Relaxed surfaces of KSe4Hf20C24Ta6 (Pm)

Miller indices refer to the conventional cell with roughly a = 5.7 Å, b = 3.3 Å, c = 40.4 Å, beta = 92.7°. A slab's termination, or an adsorbate's site, needn't be the most stable one. Unless it was free, the lattice is the bulk crystal's, which may come from another functional.

A (001) slab (48 C, 40 Hf, 2 K, 8 Se and 12 Ta atoms), relaxed in r2SCAN with the first 100 atoms held:
110
Lattice="6.56 0 0 3.2751 5.684 0 0 0 55.8823" pbc="T T F"
Hf 3.287 0.004 12.206
Hf 1.645 2.846 12.206
Hf 4.913 2.84 12.216
Hf 9.831 5.682 12.216
C 1.66 0.959 13.436
C 6.577 3.801 13.436
C 4.902 0.937 13.46
C 3.26 3.779 13.46
Ta 3.285 1.898 14.795
Hf 6.556 1.894 14.79
Hf 4.914 4.736 14.79
Ta 8.202 4.74 14.795
C 3.301 0.012 16.053
C 4.891 2.827 16.065
C 1.658 2.854 16.053
C 9.809 5.669 16.065
Hf 1.636 0.945 17.39
Hf 4.913 0.944 17.4
Hf 3.271 3.786 17.4
Hf 6.553 3.787 17.39
C 3.301 1.908 18.747
C 8.218 4.75 18.747
C 6.527 1.877 18.763
C 4.885 4.719 18.763
Ta 4.909 2.837 20.035
Hf 8.189 2.837 20.036
Hf 6.546 5.679 20.036
Ta 9.826 5.679 20.035
C 1.602 0.926 21.334
C 4.932 0.955 21.319
C 3.29 3.797 21.319
C 6.52 3.768 21.334
Hf 3.267 1.888 22.678
Hf 6.547 1.888 22.677
Hf 4.905 4.73 22.677
Hf 8.185 4.73 22.678
C 0.013 0.007 24.014
C 4.93 2.849 24.014
C 8.16 2.82 24.03
C 6.518 5.662 24.03
Ta 1.623 0.938 25.312
Hf 4.903 0.938 25.313
Hf 3.26 3.78 25.313
Ta 6.541 3.78 25.312
C 3.235 1.87 26.609
C 6.564 1.898 26.595
C 4.922 4.74 26.595
C 8.153 4.712 26.609
Hf 4.899 2.831 27.949
Hf 8.179 2.831 27.949
Hf 6.536 5.673 27.949
Hf 9.816 5.673 27.949
C 4.875 0.922 29.303
C 1.644 0.95 29.288
C 3.232 3.764 29.303
C 6.562 3.792 29.288
Ta 3.256 1.882 30.586
Hf 6.537 1.882 30.585
Hf 4.894 4.724 30.585
Ta 8.174 4.724 30.586
C 3.279 0 31.868
C 1.637 2.842 31.868
C 4.867 2.813 31.884
C 9.784 5.655 31.884
Hf 1.612 0.932 33.219
Hf 4.892 0.932 33.22
Hf 3.25 3.774 33.22
Hf 6.53 3.774 33.219
C 3.277 1.894 34.564
C 6.507 1.865 34.578
C 4.864 4.707 34.578
C 8.195 4.736 34.564
Ta 4.888 2.825 35.863
Hf 8.168 2.825 35.862
Hf 6.526 5.667 35.862
Ta 9.806 5.667 35.863
C 4.912 0.943 37.135
C 3.27 3.785 37.135
C 1.579 0.912 37.151
C 6.496 3.754 37.151
Hf 3.244 1.875 38.507
Hf 6.526 1.876 38.498
Hf 4.884 4.718 38.498
Hf 8.161 4.717 38.507
C 4.906 2.835 39.832
C 8.139 2.808 39.844
C 6.496 5.65 39.844
C 9.824 5.677 39.832
Ta 1.596 0.922 41.104
Hf 4.882 0.926 41.107
Hf 3.24 3.768 41.107
Ta 6.513 3.764 41.104
C 6.539 1.883 42.438
C 4.896 4.725 42.438
C 3.218 1.86 42.461
C 8.136 4.702 42.461
Hf 4.882 2.821 43.676
Hf 8.154 2.817 43.697
Hf 6.512 5.659 43.697
Hf 9.799 5.663 43.676
K 0.017 0.01 8.033
Se 3.281 1.896 10.356
Se 6.557 1.918 10.387
Se 4.935 4.724 10.387
Se 8.179 4.727 10.376
Se 1.572 0.908 45.521
Se 4.908 0.913 45.509
Se 3.241 3.797 45.509
Se 6.513 3.764 45.542
K 3.251 1.879 47.832

A (001) slab with O added as an adsorbate (48 C, 40 Hf, 2 K, 1 O, 8 Se and 12 Ta atoms), relaxed in r2SCAN with the first 105 atoms held:
111
Lattice="6.56 0 0 3.2751 5.684 0 0 0 55.8823" pbc="T T F"
K 3.251 1.879 6.8
Se 1.572 0.908 9.111
Se 4.908 0.913 9.124
Se 3.241 3.797 9.124
Se 6.513 3.764 9.09
Hf 8.154 2.817 10.935
Hf 6.512 5.659 10.935
Hf 4.882 2.821 10.956
Hf 9.799 5.663 10.956
C 3.218 1.86 12.171
C 6.539 1.883 12.194
C 4.896 4.725 12.194
C 8.136 4.702 12.171
Ta 1.596 0.922 13.528
Hf 4.882 0.926 13.525
Hf 3.24 3.768 13.525
Ta 6.513 3.764 13.528
C 4.906 2.835 14.8
C 8.139 2.808 14.788
C 6.496 5.65 14.788
C 9.824 5.677 14.8
Hf 3.244 1.875 16.125
Hf 6.526 1.876 16.135
Hf 4.884 4.718 16.135
Hf 8.161 4.717 16.125
C 1.579 0.912 17.482
C 4.912 0.943 17.498
C 3.27 3.785 17.498
C 6.496 3.754 17.482
Ta 4.888 2.825 18.769
Hf 8.168 2.825 18.77
Hf 6.526 5.667 18.77
Ta 9.806 5.667 18.769
C 3.277 1.894 20.069
C 6.507 1.865 20.054
C 4.864 4.707 20.054
C 8.195 4.736 20.069
Hf 1.612 0.932 21.413
Hf 4.892 0.932 21.412
Hf 3.25 3.774 21.412
Hf 6.53 3.774 21.413
C 4.867 2.813 22.748
C 9.784 5.655 22.748
C 3.279 0 22.764
C 1.637 2.842 22.764
Ta 3.256 1.882 24.046
Hf 6.537 1.882 24.047
Hf 4.894 4.724 24.047
Ta 8.174 4.724 24.046
C 4.875 0.922 25.329
C 1.644 0.95 25.344
C 3.232 3.764 25.329
C 6.562 3.792 25.344
Hf 4.899 2.831 26.683
Hf 8.179 2.831 26.683
Hf 6.536 5.673 26.683
Hf 9.816 5.673 26.683
C 3.235 1.87 28.023
C 6.564 1.898 28.037
C 4.922 4.74 28.037
C 8.153 4.712 28.023
Ta 1.623 0.938 29.321
Hf 4.903 0.938 29.32
Hf 3.26 3.78 29.32
Ta 6.541 3.78 29.321
C 0.013 0.007 30.618
C 4.93 2.849 30.618
C 8.16 2.82 30.602
C 6.518 5.662 30.602
Hf 3.267 1.888 31.954
Hf 6.547 1.888 31.955
Hf 4.905 4.73 31.955
Hf 8.185 4.73 31.954
C 1.602 0.926 33.298
C 4.932 0.955 33.313
C 3.29 3.797 33.313
C 6.52 3.768 33.298
Ta 4.909 2.837 34.598
Hf 8.189 2.837 34.597
Hf 6.546 5.679 34.597
Ta 9.826 5.679 34.598
C 3.301 1.908 35.885
C 6.527 1.877 35.869
C 4.885 4.719 35.869
C 8.218 4.75 35.885
Hf 1.636 0.945 37.242
Hf 4.913 0.944 37.232
Hf 3.271 3.786 37.232
Hf 6.553 3.787 37.242
C 3.301 0.012 38.579
C 4.891 2.827 38.567
C 1.658 2.854 38.579
C 9.809 5.669 38.567
Ta 3.285 1.898 39.838
Hf 6.556 1.894 39.843
Hf 4.914 4.736 39.843
Ta 8.202 4.74 39.838
C 4.902 0.937 41.172
C 1.66 0.959 41.196
C 3.26 3.779 41.172
C 6.577 3.801 41.196
Hf 3.287 0.004 42.426
Hf 1.645 2.846 42.426
Hf 4.913 2.84 42.416
Hf 9.831 5.682 42.416
Se 6.559 1.903 44.213
Se 4.941 4.736 44.245
Se 3.284 1.901 44.277
Se 8.176 4.739 44.255
O 6.538 1.855 45.922
K 3.289 5.191 46.793

A (001) slab with O added as an adsorbate (48 C, 40 Hf, 2 K, 1 O, 8 Se and 12 Ta atoms), relaxed in r2SCAN with the first 105 atoms held:
111
Lattice="6.56 0 0 3.2751 5.684 0 0 0 55.8823" pbc="T T F"
K 0.017 0.01 6.783
Se 3.281 1.896 9.106
Se 6.557 1.918 9.137
Se 4.935 4.724 9.137
Se 8.179 4.727 9.126
Hf 3.287 0.004 10.956
Hf 1.645 2.846 10.956
Hf 4.913 2.84 10.966
Hf 9.831 5.682 10.966
C 4.902 0.937 12.21
C 1.66 0.959 12.186
C 3.26 3.779 12.21
C 6.577 3.801 12.186
Ta 3.285 1.898 13.545
Hf 6.556 1.894 13.54
Hf 4.914 4.736 13.54
Ta 8.202 4.74 13.545
C 3.301 0.012 14.803
C 4.891 2.827 14.815
C 1.658 2.854 14.803
C 9.809 5.669 14.815
Hf 1.636 0.945 16.14
Hf 6.553 3.787 16.14
Hf 4.913 0.944 16.15
Hf 3.271 3.786 16.15
C 3.301 1.908 17.497
C 6.527 1.877 17.513
C 4.885 4.719 17.513
C 8.218 4.75 17.497
Ta 4.909 2.837 18.785
Hf 8.189 2.837 18.786
Hf 6.546 5.679 18.786
Ta 9.826 5.679 18.785
C 1.602 0.926 20.084
C 4.932 0.955 20.069
C 3.29 3.797 20.069
C 6.52 3.768 20.084
Hf 3.267 1.888 21.428
Hf 6.547 1.888 21.427
Hf 4.905 4.73 21.427
Hf 8.185 4.73 21.428
C 0.013 0.007 22.764
C 4.93 2.849 22.764
C 8.16 2.82 22.78
C 6.518 5.662 22.78
Ta 1.623 0.938 24.062
Hf 4.903 0.938 24.063
Hf 3.26 3.78 24.063
Ta 6.541 3.78 24.062
C 6.564 1.898 25.345
C 4.922 4.74 25.345
C 3.235 1.87 25.359
C 8.153 4.712 25.359
Hf 4.899 2.831 26.699
Hf 8.179 2.831 26.699
Hf 6.536 5.673 26.699
Hf 9.816 5.673 26.699
C 1.644 0.95 28.038
C 6.562 3.792 28.038
C 4.875 0.922 28.053
C 3.232 3.764 28.053
Ta 3.256 1.882 29.336
Hf 6.537 1.882 29.335
Hf 4.894 4.724 29.335
Ta 8.174 4.724 29.336
C 3.279 0 30.618
C 1.637 2.842 30.618
C 4.867 2.813 30.634
C 9.784 5.655 30.634
Hf 1.612 0.932 31.969
Hf 4.892 0.932 31.97
Hf 3.25 3.774 31.97
Hf 6.53 3.774 31.969
C 3.277 1.894 33.314
C 6.507 1.865 33.328
C 4.864 4.707 33.328
C 8.195 4.736 33.314
Ta 4.888 2.825 34.613
Hf 8.168 2.825 34.612
Hf 6.526 5.667 34.612
Ta 9.806 5.667 34.613
C 1.579 0.912 35.901
C 4.912 0.943 35.885
C 3.27 3.785 35.885
C 6.496 3.754 35.901
Hf 6.526 1.876 37.248
Hf 4.884 4.718 37.248
Hf 3.244 1.875 37.257
Hf 8.161 4.717 37.257
C 4.906 2.835 38.582
C 8.139 2.808 38.594
C 6.496 5.65 38.594
C 9.824 5.677 38.582
Ta 1.596 0.922 39.854
Hf 4.882 0.926 39.857
Hf 3.24 3.768 39.857
Ta 6.513 3.764 39.854
C 3.218 1.86 41.211
C 6.539 1.883 41.188
C 4.896 4.725 41.188
C 8.136 4.702 41.211
Hf 4.882 2.821 42.426
Hf 8.154 2.817 42.447
Hf 6.512 5.659 42.447
Hf 9.799 5.663 42.426
Se 6.516 3.757 44.238
Se 1.573 0.924 44.272
Se 4.912 0.93 44.26
Se 3.245 3.768 44.282
O 6.493 3.774 45.947
K 3.256 0.448 46.803

A (001) slab with O added as an adsorbate (48 C, 40 Hf, 2 K, 1 O, 8 Se and 12 Ta atoms), relaxed in r2SCAN with the first 105 atoms held:
111
Lattice="6.56 0 0 3.2751 5.684 0 0 0 55.8823" pbc="T T F"
K 3.251 1.879 6.8
Se 1.572 0.908 9.111
Se 4.908 0.913 9.124
Se 3.241 3.797 9.124
Se 6.513 3.764 9.09
Hf 8.154 2.817 10.935
Hf 6.512 5.659 10.935
Hf 4.882 2.821 10.956
Hf 9.799 5.663 10.956
C 3.218 1.86 12.171
C 6.539 1.883 12.194
C 4.896 4.725 12.194
C 8.136 4.702 12.171
Ta 1.596 0.922 13.528
Hf 4.882 0.926 13.525
Hf 3.24 3.768 13.525
Ta 6.513 3.764 13.528
C 4.906 2.835 14.8
C 8.139 2.808 14.788
C 6.496 5.65 14.788
C 9.824 5.677 14.8
Hf 3.244 1.875 16.125
Hf 6.526 1.876 16.135
Hf 4.884 4.718 16.135
Hf 8.161 4.717 16.125
C 1.579 0.912 17.482
C 4.912 0.943 17.498
C 3.27 3.785 17.498
C 6.496 3.754 17.482
Ta 4.888 2.825 18.769
Hf 8.168 2.825 18.77
Hf 6.526 5.667 18.77
Ta 9.806 5.667 18.769
C 3.277 1.894 20.069
C 6.507 1.865 20.054
C 4.864 4.707 20.054
C 8.195 4.736 20.069
Hf 1.612 0.932 21.413
Hf 4.892 0.932 21.412
Hf 3.25 3.774 21.412
Hf 6.53 3.774 21.413
C 4.867 2.813 22.748
C 9.784 5.655 22.748
C 3.279 0 22.764
C 1.637 2.842 22.764
Ta 3.256 1.882 24.046
Hf 6.537 1.882 24.047
Hf 4.894 4.724 24.047
Ta 8.174 4.724 24.046
C 4.875 0.922 25.329
C 1.644 0.95 25.344
C 3.232 3.764 25.329
C 6.562 3.792 25.344
Hf 4.899 2.831 26.683
Hf 8.179 2.831 26.683
Hf 6.536 5.673 26.683
Hf 9.816 5.673 26.683
C 3.235 1.87 28.023
C 6.564 1.898 28.037
C 4.922 4.74 28.037
C 8.153 4.712 28.023
Ta 1.623 0.938 29.321
Hf 4.903 0.938 29.32
Hf 3.26 3.78 29.32
Ta 6.541 3.78 29.321
C 0.013 0.007 30.618
C 4.93 2.849 30.618
C 8.16 2.82 30.602
C 6.518 5.662 30.602
Hf 3.267 1.888 31.954
Hf 6.547 1.888 31.955
Hf 4.905 4.73 31.955
Hf 8.185 4.73 31.954
C 1.602 0.926 33.298
C 4.932 0.955 33.313
C 3.29 3.797 33.313
C 6.52 3.768 33.298
Ta 4.909 2.837 34.598
Hf 8.189 2.837 34.597
Hf 6.546 5.679 34.597
Ta 9.826 5.679 34.598
C 3.301 1.908 35.885
C 6.527 1.877 35.869
C 4.885 4.719 35.869
C 8.218 4.75 35.885
Hf 1.636 0.945 37.242
Hf 4.913 0.944 37.232
Hf 3.271 3.786 37.232
Hf 6.553 3.787 37.242
C 3.301 0.012 38.579
C 4.891 2.827 38.567
C 1.658 2.854 38.579
C 9.809 5.669 38.567
Ta 3.285 1.898 39.838
Hf 6.556 1.894 39.843
Hf 4.914 4.736 39.843
Ta 8.202 4.74 39.838
C 4.902 0.937 41.172
C 1.66 0.959 41.196
C 3.26 3.779 41.172
C 6.577 3.801 41.196
Hf 3.287 0.004 42.426
Hf 1.645 2.846 42.426
Hf 4.913 2.84 42.416
Hf 9.831 5.682 42.416
Se 3.279 1.895 44.235
Se 6.554 1.91 44.249
Se 4.927 4.725 44.249
Se 8.181 4.728 44.259
O 3.31 1.913 45.935
K 9.833 5.683 46.681

A (001) slab (48 C, 40 Hf, 2 K, 8 Se and 12 Ta atoms), relaxed in r2SCAN with the first 105 atoms held:
110
Lattice="6.56 0 0 3.2751 5.684 0 0 0 55.8823" pbc="T T F"
K 3.251 1.879 6.8
Se 1.572 0.908 9.111
Se 4.908 0.913 9.124
Se 3.241 3.797 9.124
Se 6.513 3.764 9.09
Hf 8.154 2.817 10.935
Hf 6.512 5.659 10.935
Hf 4.882 2.821 10.956
Hf 9.799 5.663 10.956
C 3.218 1.86 12.171
C 6.539 1.883 12.194
C 4.896 4.725 12.194
C 8.136 4.702 12.171
Ta 1.596 0.922 13.528
Hf 4.882 0.926 13.525
Hf 3.24 3.768 13.525
Ta 6.513 3.764 13.528
C 4.906 2.835 14.8
C 8.139 2.808 14.788
C 6.496 5.65 14.788
C 9.824 5.677 14.8
Hf 3.244 1.875 16.125
Hf 6.526 1.876 16.135
Hf 4.884 4.718 16.135
Hf 8.161 4.717 16.125
C 1.579 0.912 17.482
C 4.912 0.943 17.498
C 3.27 3.785 17.498
C 6.496 3.754 17.482
Ta 4.888 2.825 18.769
Hf 8.168 2.825 18.77
Hf 6.526 5.667 18.77
Ta 9.806 5.667 18.769
C 3.277 1.894 20.069
C 6.507 1.865 20.054
C 4.864 4.707 20.054
C 8.195 4.736 20.069
Hf 1.612 0.932 21.413
Hf 4.892 0.932 21.412
Hf 3.25 3.774 21.412
Hf 6.53 3.774 21.413
C 4.867 2.813 22.748
C 9.784 5.655 22.748
C 3.279 0 22.764
C 1.637 2.842 22.764
Ta 3.256 1.882 24.046
Hf 6.537 1.882 24.047
Hf 4.894 4.724 24.047
Ta 8.174 4.724 24.046
C 4.875 0.922 25.329
C 1.644 0.95 25.344
C 3.232 3.764 25.329
C 6.562 3.792 25.344
Hf 4.899 2.831 26.683
Hf 8.179 2.831 26.683
Hf 6.536 5.673 26.683
Hf 9.816 5.673 26.683
C 3.235 1.87 28.023
C 6.564 1.898 28.037
C 4.922 4.74 28.037
C 8.153 4.712 28.023
Ta 1.623 0.938 29.321
Hf 4.903 0.938 29.32
Hf 3.26 3.78 29.32
Ta 6.541 3.78 29.321
C 0.013 0.007 30.618
C 4.93 2.849 30.618
C 8.16 2.82 30.602
C 6.518 5.662 30.602
Hf 3.267 1.888 31.954
Hf 6.547 1.888 31.955
Hf 4.905 4.73 31.955
Hf 8.185 4.73 31.954
C 1.602 0.926 33.298
C 4.932 0.955 33.313
C 3.29 3.797 33.313
C 6.52 3.768 33.298
Ta 4.909 2.837 34.598
Hf 8.189 2.837 34.597
Hf 6.546 5.679 34.597
Ta 9.826 5.679 34.598
C 3.301 1.908 35.885
C 6.527 1.877 35.869
C 4.885 4.719 35.869
C 8.218 4.75 35.885
Hf 1.636 0.945 37.242
Hf 4.913 0.944 37.232
Hf 3.271 3.786 37.232
Hf 6.553 3.787 37.242
C 3.301 0.012 38.579
C 4.891 2.827 38.567
C 1.658 2.854 38.579
C 9.809 5.669 38.567
Ta 3.285 1.898 39.838
Hf 6.556 1.894 39.843
Hf 4.914 4.736 39.843
Ta 8.202 4.74 39.838
C 4.902 0.937 41.172
C 1.66 0.959 41.196
C 3.26 3.779 41.172
C 6.577 3.801 41.196
Hf 3.287 0.004 42.426
Hf 1.645 2.846 42.426
Hf 4.913 2.84 42.416
Hf 9.831 5.682 42.416
Se 6.556 1.918 44.244
Se 4.934 4.724 44.245
Se 3.28 1.896 44.275
Se 8.178 4.727 44.255
K 0.014 0.017 46.592
